Relaxed structures from a DFT study of interstitial N at the 30° Shockley partial in Si (Fd-3m)

They can include metastable forms and reference structures, such as a clean host or a free molecule. Learned potentials proposed many of the starting structures, and made any amorphous part.

The defect in the perfect supercell (NSi576, net moment 1 μB), relaxed in r2SCAN:
577
Lattice="20.0042 -18.8602 0 20.0042 18.8602 0 0 0 15.3993" pbc="T T T"
Si 20.012 -16.491 0.007
Si 22.233 -15.711 0.002
Si 15.559 -13.354 0.007
Si 22.226 -13.354 -0.001
Si 17.781 -12.569 0.003
Si 11.112 -10.217 0.005
Si 17.779 -10.213 0
Si 13.334 -9.43 0.003
Si 13.335 -7.072 0.001
Si 8.892 -6.286 0.003
Si 8.895 -3.928 0.002
Si 22.229 -3.929 -0.001
Si 28.91 -3.928 0.008
Si 35.637 -3.882 0.049
Si 4.453 -3.142 0.006
Si 11.116 -3.141 -0.001
Si 24.453 -3.146 0.003
Si 4.452 -0.784 0.004
Si 24.454 -0.788 0.003
Si 37.809 -0.761 0.02
Si 31.12 -0.743 0.045
Si 0.018 0.015 0.012
Si 6.674 0.004 0
Si 26.678 -0.006 0.009
Si 33.35 0.016 0.029
Si 26.676 2.352 0.008
Si 33.344 2.37 0.019
Si 22.229 3.144 0.001
Si 28.899 3.135 0.012
Si 35.568 3.151 0.012
Si 22.227 5.501 0
Si 28.896 5.494 0.008
Si 24.451 6.285 0.004
Si 31.117 6.285 0.008
Si 24.45 8.643 0.003
Si 20.003 9.435 -0.002
Si 26.673 9.428 0.005
Si 20.006 11.792 0.003
Si 26.675 11.786 0.004
Si 13.358 12.113 0.024
Si 15.636 12.627 0.041
Si 22.23 12.575 0.004
Si 22.235 14.933 0.009
Si 17.838 15.749 0.033
Si 31.11 -3.083 0.116
Si 14.404 8.759 1.828
Si 18.896 -15.711 1.932
Si 18.892 -13.355 1.929
Si 25.562 -13.355 1.918
Si 14.447 -12.57 1.933
Si 21.114 -12.57 1.924
Si 14.445 -10.213 1.929
Si 21.111 -10.213 1.921
Si 27.783 -10.21 1.909
Si 10.002 -9.431 1.93
Si 16.667 -9.427 1.925
Si 23.333 -9.429 1.917
Si 30.005 -9.419 1.902
Si 10.002 -7.073 1.928
Si 16.667 -7.07 1.923
Si 23.335 -7.072 1.915
Si 30.016 -7.064 1.909
Si 12.223 -6.286 1.925
Si 18.889 -6.284 1.92
Si 25.559 -6.288 1.91
Si 5.563 -3.929 1.93
Si 12.227 -3.928 1.923
Si 18.894 -3.927 1.921
Si 25.565 -3.93 1.928
Si 7.785 -3.141 1.927
Si 14.449 -3.14 1.921
Si 21.117 -3.141 1.923
Si 27.791 -3.149 1.936
Si 1.124 -0.778 1.936
Si 7.785 -0.783 1.924
Si 14.45 -0.782 1.918
Si 21.118 -0.784 1.923
Si 27.789 -0.789 1.936
Si 3.344 0.005 1.931
Si 10.007 0.007 1.92
Si 16.671 0.007 1.917
Si 23.342 -0.001 1.928
Si 36.684 0.011 1.944
Si 3.34 2.363 1.927
Si 10.007 2.366 1.916
Si 16.669 2.367 1.911
Si 23.341 2.357 1.927
Si 36.678 2.366 1.938
Si 5.561 3.148 1.922
Si 18.893 3.149 1.919
Si 25.564 3.14 1.932
Si 32.23 3.15 1.944
Si 12.228 3.16 1.91
Si 12.225 5.522 1.9
Si 18.891 5.507 1.916
Si 25.563 5.498 1.93
Si 32.228 5.505 1.937
Si 7.78 6.293 1.912
Si 21.116 6.289 1.923
Si 27.785 6.282 1.934
Si 14.427 6.367 1.872
Si 21.116 8.646 1.923
Si 27.784 8.64 1.93
Si 23.34 9.429 1.928
Si 16.66 9.452 1.91
Si 23.342 11.787 1.929
Si 18.922 12.586 1.94
Si 25.565 12.572 1.93
Si 21.141 15.725 1.942
Si 32.222 -6.234 1.989
Si 32.227 -3.884 2.023
Si 34.465 -3.125 1.957
Si 34.461 -0.771 1.953
Si 30.004 0.02 1.966
Si 30.004 2.371 1.95
Si 16.707 11.803 1.954
Si 18.925 14.943 1.953
Si 22.226 -13.357 3.848
Si 24.449 -12.571 3.843
Si 17.778 -10.213 3.85
Si 24.447 -10.214 3.841
Si 20 -9.427 3.846
Si 26.669 -9.427 3.835
Si 13.333 -7.071 3.85
Si 20 -7.07 3.844
Si 26.668 -7.07 3.836
Si 15.554 -6.284 3.846
Si 22.223 -6.285 3.841
Si 28.89 -6.282 3.832
Si 15.561 -3.927 3.846
Si 22.229 -3.927 3.849
Si 11.117 -3.141 3.848
Si 17.784 -3.14 3.845
Si 11.117 -0.782 3.844
Si 17.784 -0.783 3.841
Si 6.674 0.003 3.85
Si 13.339 0.007 3.841
Si 20.007 0.003 3.847
Si 6.672 2.36 3.846
Si 13.337 2.367 3.833
Si 20.006 2.361 3.845
Si 8.894 3.148 3.841
Si 15.553 3.172 3.822
Si 8.892 5.506 3.837
Si 15.545 5.54 3.801
Si 22.228 5.501 3.849
Si 11.114 6.295 3.83
Si 17.778 6.296 3.837
Si 11.113 8.653 3.825
Si 17.774 8.652 3.835
Si 13.333 9.447 3.814
Si 20.002 9.434 3.845
Si 20.007 -16.499 3.857
Si 22.23 -15.714 3.851
Si 15.558 -13.355 3.858
Si 17.78 -12.57 3.853
Si 11.112 -10.216 3.856
Si 13.333 -9.429 3.853
Si 8.892 -6.287 3.853
Si 8.895 -3.929 3.851
Si 28.899 -3.925 3.868
Si 35.574 -3.918 3.876
Si 4.458 -3.141 3.858
Si 24.453 -3.144 3.854
Si 31.113 -3.114 3.932
Si 4.453 -0.784 3.855
Si 24.453 -0.787 3.855
Si 31.117 -0.764 3.893
Si 37.793 -0.779 3.866
Si 0.007 0.005 3.86
Si 26.676 -0.004 3.862
Si 33.344 0.009 3.877
Si 26.674 2.354 3.86
Si 33.342 2.364 3.868
Si 22.23 3.143 3.851
Si 28.894 3.148 3.875
Si 35.564 3.149 3.863
Si 28.893 5.503 3.865
Si 24.452 6.283 3.855
Si 31.116 6.288 3.862
Si 24.451 8.642 3.853
Si 26.675 9.425 3.857
Si 13.349 11.798 3.856
Si 20.023 11.79 3.861
Si 26.675 11.784 3.855
Si 15.57 12.586 3.864
Si 22.242 12.575 3.859
Si 22.244 14.933 3.864
Si 17.793 15.724 3.869
Si 32.222 -6.279 5.748
Si 16.669 2.367 5.747
Si 14.449 6.285 5.746
Si 14.45 8.638 5.732
Si 18.893 -15.715 5.781
Si 18.89 -13.358 5.777
Si 25.559 -13.359 5.767
Si 14.445 -12.572 5.783
Si 21.113 -12.572 5.773
Si 14.444 -10.215 5.778
Si 21.11 -10.215 5.77
Si 27.779 -10.217 5.758
Si 10.001 -9.431 5.782
Si 16.665 -9.428 5.774
Si 23.332 -9.43 5.765
Si 10.002 -7.074 5.778
Si 16.663 -7.07 5.771
Si 23.33 -7.072 5.765
Si 30.002 -7.074 5.753
Si 12.224 -6.286 5.775
Si 18.883 -6.282 5.766
Si 25.553 -6.287 5.761
Si 5.565 -3.931 5.782
Si 12.227 -3.928 5.773
Si 18.894 -3.924 5.772
Si 25.562 -3.929 5.782
Si 32.233 -3.924 5.836
Si 7.786 -3.143 5.778
Si 14.449 -3.14 5.77
Si 21.119 -3.14 5.775
Si 27.786 -3.145 5.794
Si 34.457 -3.14 5.802
Si 1.116 -0.785 5.784
Si 7.784 -0.786 5.774
Si 14.45 -0.782 5.765
Si 21.118 -0.783 5.774
Si 27.787 -0.788 5.791
Si 34.455 -0.783 5.799
Si 3.338 0.001 5.779
Si 10.006 0.001 5.77
Si 16.671 0.008 5.759
Si 23.343 -0.001 5.781
Si 30.007 0.004 5.819
Si 36.678 0.002 5.791
Si 3.336 2.358 5.776
Si 10.004 2.358 5.765
Si 23.341 2.357 5.779
Si 30.006 2.359 5.802
Si 36.675 2.359 5.787
Si 5.558 3.144 5.771
Si 12.226 3.145 5.761
Si 18.893 3.148 5.767
Si 25.566 3.137 5.787
Si 32.229 3.144 5.794
Si 12.225 5.501 5.753
Si 18.891 5.505 5.763
Si 25.562 5.496 5.783
Si 32.227 5.501 5.787
Si 7.777 6.287 5.762
Si 21.115 6.287 5.771
Si 27.786 6.28 5.793
Si 21.114 8.644 5.771
Si 27.784 8.639 5.785
Si 9.998 9.429 5.751
Si 16.67 9.432 5.764
Si 23.339 9.428 5.777
Si 16.68 11.79 5.782
Si 23.346 11.786 5.784
Si 18.902 12.575 5.78
Si 25.567 12.572 5.782
Si 18.901 14.933 5.791
Si 21.123 15.718 5.785
Si 13.341 11.766 7.623
Si 20.003 -16.504 7.705
Si 22.225 -15.719 7.7
Si 15.555 -13.361 7.707
Si 22.222 -13.361 7.697
Si 17.777 -12.574 7.702
Si 24.444 -12.576 7.692
Si 11.112 -10.218 7.707
Si 17.775 -10.216 7.698
Si 24.44 -10.219 7.688
Si 13.334 -9.43 7.704
Si 19.995 -9.429 7.693
Si 26.662 -9.435 7.682
Si 13.334 -7.072 7.701
Si 19.987 -7.071 7.689
Si 26.658 -7.078 7.682
Si 8.893 -6.288 7.704
Si 15.556 -6.283 7.697
Si 22.205 -6.285 7.682
Si 28.882 -6.294 7.678
Si 8.896 -3.93 7.702
Si 15.559 -3.925 7.696
Si 22.231 -3.928 7.701
Si 28.901 -3.937 7.719
Si 35.568 -3.932 7.721
Si 4.45 -3.145 7.705
Si 11.117 -3.144 7.698
Si 17.781 -3.135 7.695
Si 24.459 -3.145 7.711
Si 4.449 -0.788 7.703
Si 11.116 -0.787 7.694
Si 17.78 -0.775 7.691
Si 24.456 -0.788 7.708
Si 31.121 -0.8 7.741
Si 37.787 -0.788 7.714
Si 0.001 -0.001 7.709
Si 6.671 -0.002 7.699
Si 13.338 -0.001 7.691
Si 20.005 0.004 7.697
Si 26.683 -0.01 7.721
Si 33.341 -0.005 7.726
Si 26.678 2.348 7.715
Si 6.668 2.355 7.695
Si 13.338 2.355 7.685
Si 20.003 2.361 7.695
Si 33.34 2.353 7.718
Si 8.89 3.14 7.69
Si 15.564 3.132 7.679
Si 22.227 3.144 7.702
Si 28.904 3.124 7.736
Si 35.561 3.141 7.712
Si 8.887 5.496 7.685
Si 15.567 5.483 7.665
Si 22.225 5.501 7.699
Si 28.898 5.487 7.72
Si 11.111 6.279 7.678
Si 17.782 6.287 7.69
Si 24.449 6.284 7.705
Si 31.117 6.284 7.712
Si 11.11 8.634 7.67
Si 17.782 8.645 7.69
Si 24.449 8.641 7.703
Si 13.335 9.412 7.653
Si 20.005 9.429 7.697
Si 26.672 9.428 7.707
Si 20.006 11.787 7.706
Si 26.676 11.785 7.707
Si 15.557 12.571 7.7
Si 22.23 12.572 7.707
Si 22.232 14.93 7.709
Si 17.786 15.715 7.716
Si 31.126 -3.157 7.774
Si 32.223 -6.326 9.513
Si 18.89 -15.72 9.63
Si 18.887 -13.362 9.626
Si 25.553 -13.366 9.616
Si 14.444 -12.576 9.632
Si 21.108 -12.577 9.621
Si 14.444 -10.218 9.628
Si 21.103 -10.219 9.617
Si 27.768 -10.229 9.604
Si 10.001 -9.431 9.631
Si 16.666 -9.429 9.624
Si 23.322 -9.435 9.611
Si 10.003 -7.073 9.629
Si 16.666 -7.071 9.623
Si 23.302 -7.076 9.603
Si 29.989 -7.096 9.593
Si 12.225 -6.285 9.626
Si 18.887 -6.283 9.619
Si 25.512 -6.291 9.588
Si 5.561 -3.931 9.629
Si 12.227 -3.928 9.624
Si 18.891 -3.924 9.62
Si 25.575 -3.935 9.637
Si 34.452 -3.153 9.648
Si 7.783 -3.145 9.626
Si 14.449 -3.14 9.622
Si 21.116 -3.141 9.624
Si 1.113 -0.788 9.632
Si 7.782 -0.789 9.623
Si 14.449 -0.782 9.619
Si 21.116 -0.783 9.624
Si 27.799 -0.805 9.647
Si 34.452 -0.795 9.65
Si 3.335 -0.003 9.628
Si 10.004 -0.004 9.619
Si 16.671 0.007 9.62
Si 23.341 -0.001 9.63
Si 36.673 -0.005 9.64
Si 3.332 2.354 9.624
Si 10.001 2.351 9.614
Si 16.669 2.365 9.617
Si 23.339 2.357 9.628
Si 36.672 2.353 9.636
Si 5.554 3.138 9.62
Si 12.224 3.135 9.61
Si 18.892 3.147 9.621
Si 25.563 3.139 9.635
Si 32.229 3.134 9.644
Si 12.223 5.488 9.6
Si 18.891 5.504 9.619
Si 25.561 5.497 9.631
Si 32.227 5.494 9.636
Si 7.771 6.276 9.609
Si 14.454 6.251 9.585
Si 21.115 6.288 9.625
Si 27.784 6.283 9.636
Si 14.46 8.593 9.557
Si 21.114 8.645 9.625
Si 27.784 8.641 9.632
Si 9.987 9.411 9.591
Si 16.666 9.426 9.614
Si 23.338 9.429 9.628
Si 16.661 11.786 9.632
Si 23.34 11.786 9.631
Si 18.888 12.571 9.629
Si 25.563 12.572 9.63
Si 18.896 14.929 9.639
Si 21.119 15.714 9.634
Si 32.244 -3.979 9.693
Si 27.814 -3.163 9.662
Si 30.036 -0.059 9.696
Si 30.019 2.315 9.662
Si 13.371 11.658 11.335
Si 22.223 -15.723 11.55
Si 22.216 -13.367 11.546
Si 24.436 -12.586 11.54
Si 17.776 -10.216 11.549
Si 24.426 -10.231 11.535
Si 26.641 -9.452 11.525
Si 19.998 -9.429 11.545
Si 19.997 -7.071 11.545
Si 26.588 -7.098 11.501
Si 15.556 -6.284 11.548
Si 22.219 -6.287 11.542
Si 28.788 -6.328 11.479
Si 15.56 -3.926 11.547
Si 22.228 -3.929 11.548
Si 11.116 -3.141 11.549
Si 17.782 -3.139 11.547
Si 11.116 -0.784 11.546
Si 17.782 -0.781 11.545
Si 6.669 -0.005 11.548
Si 13.338 0.004 11.544
Si 20.005 0.003 11.548
Si 6.665 2.351 11.545
Si 13.336 2.362 11.54
Si 20.004 2.361 11.547
Si 8.888 3.133 11.539
Si 15.556 3.156 11.543
Si 8.88 5.486 11.533
Si 15.552 5.516 11.539
Si 11.105 6.265 11.525
Si 17.778 6.293 11.543
Si 11.095 8.615 11.51
Si 17.777 8.65 11.543
Si 13.341 9.337 11.471
Si 20.002 9.433 11.549
Si 20.001 -16.506 11.555
Si 15.555 -13.364 11.556
Si 17.777 -12.575 11.552
Si 11.112 -10.218 11.555
Si 13.334 -9.43 11.553
Si 13.335 -7.072 11.551
Si 8.892 -6.287 11.553
Si 28.929 -3.981 11.591
Si 8.894 -3.929 11.551
Si 35.559 -3.929 11.575
Si 4.45 -3.145 11.554
Si 24.453 -3.147 11.554
Si 31.153 -0.917 11.626
Si 4.447 -0.789 11.552
Si 24.454 -0.789 11.554
Si 37.786 -0.789 11.564
Si 0.001 -0.004 11.558
Si 26.68 -0.009 11.562
Si 33.337 -0.02 11.577
Si 26.676 2.35 11.559
Si 33.337 2.342 11.566
Si 22.228 3.144 11.552
Si 28.9 3.134 11.566
Si 35.56 3.137 11.561
Si 22.226 5.501 11.55
Si 28.897 5.493 11.559
Si 24.45 6.285 11.555
Si 31.117 6.284 11.559
Si 24.45 8.643 11.553
Si 26.673 9.428 11.556
Si 20.003 11.79 11.554
Si 26.674 11.786 11.555
Si 15.54 12.571 11.56
Si 22.228 12.573 11.555
Si 22.233 14.93 11.557
Si 17.783 15.71 11.566
Si 31.218 -3.362 11.741
Si 31.872 -6.394 12.855
Si 27.73 -10.267 13.449
Si 29.798 -7.197 13.388
Si 9.94 9.341 13.434
Si 18.901 -15.707 13.481
Si 18.894 -13.352 13.477
Si 25.539 -13.382 13.466
Si 14.446 -12.574 13.48
Si 21.115 -12.57 13.472
Si 14.445 -10.216 13.477
Si 21.111 -10.214 13.47
Si 10.002 -9.431 13.479
Si 16.667 -9.429 13.474
Si 23.332 -9.431 13.465
Si 10.003 -7.073 13.477
Si 16.667 -7.071 13.473
Si 23.33 -7.073 13.468
Si 12.225 -6.285 13.475
Si 18.888 -6.284 13.47
Si 25.552 -6.291 13.46
Si 5.562 -3.929 13.479
Si 12.227 -3.928 13.474
Si 18.893 -3.927 13.471
Si 25.565 -3.934 13.477
Si 27.792 -3.154 13.483
Si 7.784 -3.142 13.476
Si 14.449 -3.14 13.472
Si 21.117 -3.142 13.473
Si 34.545 -3.081 13.529
Si 1.114 -0.787 13.483
Si 7.783 -0.785 13.474
Si 14.449 -0.782 13.469
Si 21.117 -0.784 13.473
Si 27.794 -0.796 13.486
Si 34.478 -0.742 13.504
Si 3.335 -0.006 13.478
Si 10.005 0.003 13.471
Si 16.67 0.008 13.47
Si 23.341 -0.001 13.477
Si 30.02 -0.02 13.493
Si 36.699 0.022 13.493
Si 3.328 2.349 13.475
Si 30.012 2.341 13.487
Si 10.004 2.361 13.467
Si 16.668 2.367 13.467
Si 23.34 2.356 13.477
Si 36.685 2.373 13.486
Si 5.548 3.128 13.47
Si 18.892 3.149 13.471
Si 25.564 3.139 13.482
Si 32.23 3.139 13.488
Si 12.225 3.151 13.465
Si 12.222 5.51 13.458
Si 18.891 5.507 13.469
Si 25.562 5.497 13.48
Si 32.228 5.497 13.483
Si 7.752 6.25 13.458
Si 14.436 6.319 13.463
Si 21.115 6.289 13.474
Si 27.785 6.282 13.483
Si 21.114 8.647 13.474
Si 27.784 8.641 13.48
Si 14.428 8.687 13.451
Si 16.662 9.441 13.466
Si 23.338 9.43 13.478
Si 16.662 11.797 13.485
Si 23.341 11.788 13.479
Si 18.889 12.579 13.477
Si 25.563 12.573 13.479
Si 18.901 14.936 13.49
Si 21.123 15.716 13.483
Si 32.409 -3.971 13.796
N 32.662 -5.677 14.211
Si 13.278 9.658 15.284
Si 24.447 -12.573 15.393
Si 24.444 -10.215 15.391
Si 20 -9.428 15.396
Si 26.667 -9.433 15.383
Si 19.999 -7.071 15.395
Si 26.677 -7.073 15.383
Si 15.556 -6.285 15.397
Si 22.221 -6.286 15.393
Si 28.906 -6.288 15.379
Si 15.56 -3.927 15.396
Si 17.782 -3.139 15.396
Si 11.117 -0.783 15.395
Si 17.783 -0.781 15.393
Si 13.338 0.006 15.393
Si 20.006 0.003 15.397
Si 6.673 2.363 15.396
Si 13.337 2.364 15.389
Si 20.005 2.361 15.395
Si 8.896 3.155 15.391
Si 15.556 3.16 15.389
Si 8.895 5.516 15.385
Si 15.551 5.522 15.38
Si 11.12 6.321 15.377
Si 17.778 6.297 15.391
Si 11.114 8.69 15.364
Si 17.776 8.656 15.391
